NaScGeO4 (I-4)

This crystal was derived from NaGaGeO4 (I-4; itself a constructed crystal) by replacing Ga by Sc.

How was it computed?
Our DFT code relaxed the cell in r2SCAN, with our DFT code's soft PAW datasets, plane waves to 500 eV, Gaussian smearing of 0.02 eV. That geometry also served for G0W0@HSE06 (VASP). A copy was also relaxed with PBEsol (our DFT code).

Computing times, on virtual CPUs of a shared Intel Xeon server
Method | k-points | One run
r2SCAN (our DFT code) | 7×7×7 | 61 s on 1 CPU
PBEsol (our DFT code) | 7×7×7 | 50 s on 1 CPU
r2SCAN+rVV10 (our DFT code) | 7×7×7 | 45 s on 1 CPU
SCAN+rVV10 (VASP) | 7×7×7 | not given
HSE06 (our DFT code) | 4×4×4 | 75 s on 1 CPU
DD-RSH-CAM (our DFT code) | 4×4×4 | 84 s on 1 CPU
G0W0@HSE06 (VASP) | 3×3×3 | not given
evGW0@PBEsol (VASP) | 3×3×3 | not given
RPA@r2SCAN (VASP) | n/a | not given
G0W0+BSE (VASP) | 6×6×6 | not given
One run is the wall time to compute the 7-atom cell from scratch, at fixed geometry with those k-points, plus any analysis of its bands, orbitals and charges, which differs between methods. One run of DD-RSH-CAM (our DFT code) leaves out the run for its permittivity. The time of a method with +BSE in its name includes its semilocal bands and screening, but not the run whose gap it borrows. The RPA's time for a cell covers about twenty starts of its program, on the primitive cell and several k-meshes, which count as one run.

The G0W0@HSE06 gap is rough, as its basis and k-mesh aren't fully converged.

Where are the atoms?
data_NaScGeO4
_symmetry_space_group_name_H-M 'I-4'
_symmetry_Int_Tables_number 82
_cell_length_a 5.04
_cell_length_b 5.04
_cell_length_c 8.876
_cell_angle_alpha 90
_cell_angle_beta 90
_cell_angle_gamma 90
loop_
_atom_site_label
_atom_site_fract_x
_atom_site_fract_y
_atom_site_fract_z
O1 0.3409 0.2615 0.1124
Na1 0 0 0
Sc1 0.5 0 0.25
Ge1 0 0 0.5

Na has 4 O at 2.38 Å; Sc has 4 O at 1.97 Å; Ge has 4 O at 1.76 Å.

What does the calculation predict?
Property | r2SCAN | G0W0@HSE06 | PBEsol
Band gap (eV) | 4.62 | 6.95 | 3.96
Formation energy (eV/atom) | −2.472 | n/a | −2.327
Volume per atom (Å³) | 16.10 | n/a | 16.19
Mean static permittivity | 6.0 | n/a | 6.3
Bulk modulus (GPa) | n/a | n/a | 40
Harmonic-mean electron mass (m_e) | 0.567 | n/a | 0.575

In r2SCAN the gap is nearly direct; the valence edge is mainly O p; the conduction edge is mainly Na s, Sc s and O s. The self-consistent evGW0@PBEsol in the program VASP gives a band gap of 6.66 eV. Excitons were added by the Bethe-Salpeter equation (G0W0+BSE, in VASP), on r2SCAN bands moved rigidly to the gap of G0W0@HSE06. In tests, such excitons' binding energies lay 10 to 90% above those of published calculations. The ions are held still. In a polar crystal their screening weakens the real binding, at times severalfold if it is well under 1 eV. The equation's k-mesh and limited bands can put its refractive index 5% off, or 10% near the absorption edge. Too narrow a borrowed gap puts the excitons too low by as much, and an index too high. In G0W0+BSE, the lowest direct exciton's binding energy is 1.06 eV and the mean refractive index at 589 nm is 1.68. The binding energy counts from the smallest direct gap, and that exciton is dark or weak.

What is known of its stability?
At 0 K, r2SCAN finds no imaginary vibration at the zone centre. The RPA's numerical error is about 5 meV per atom in a crystal with a clear gap and 15 in one without, or at times three times that, so it doesn't resolve smaller differences. In RPA@r2SCAN (VASP), at the r2SCAN geometry, this crystal's formation energy from the elements is −2.503 eV/atom.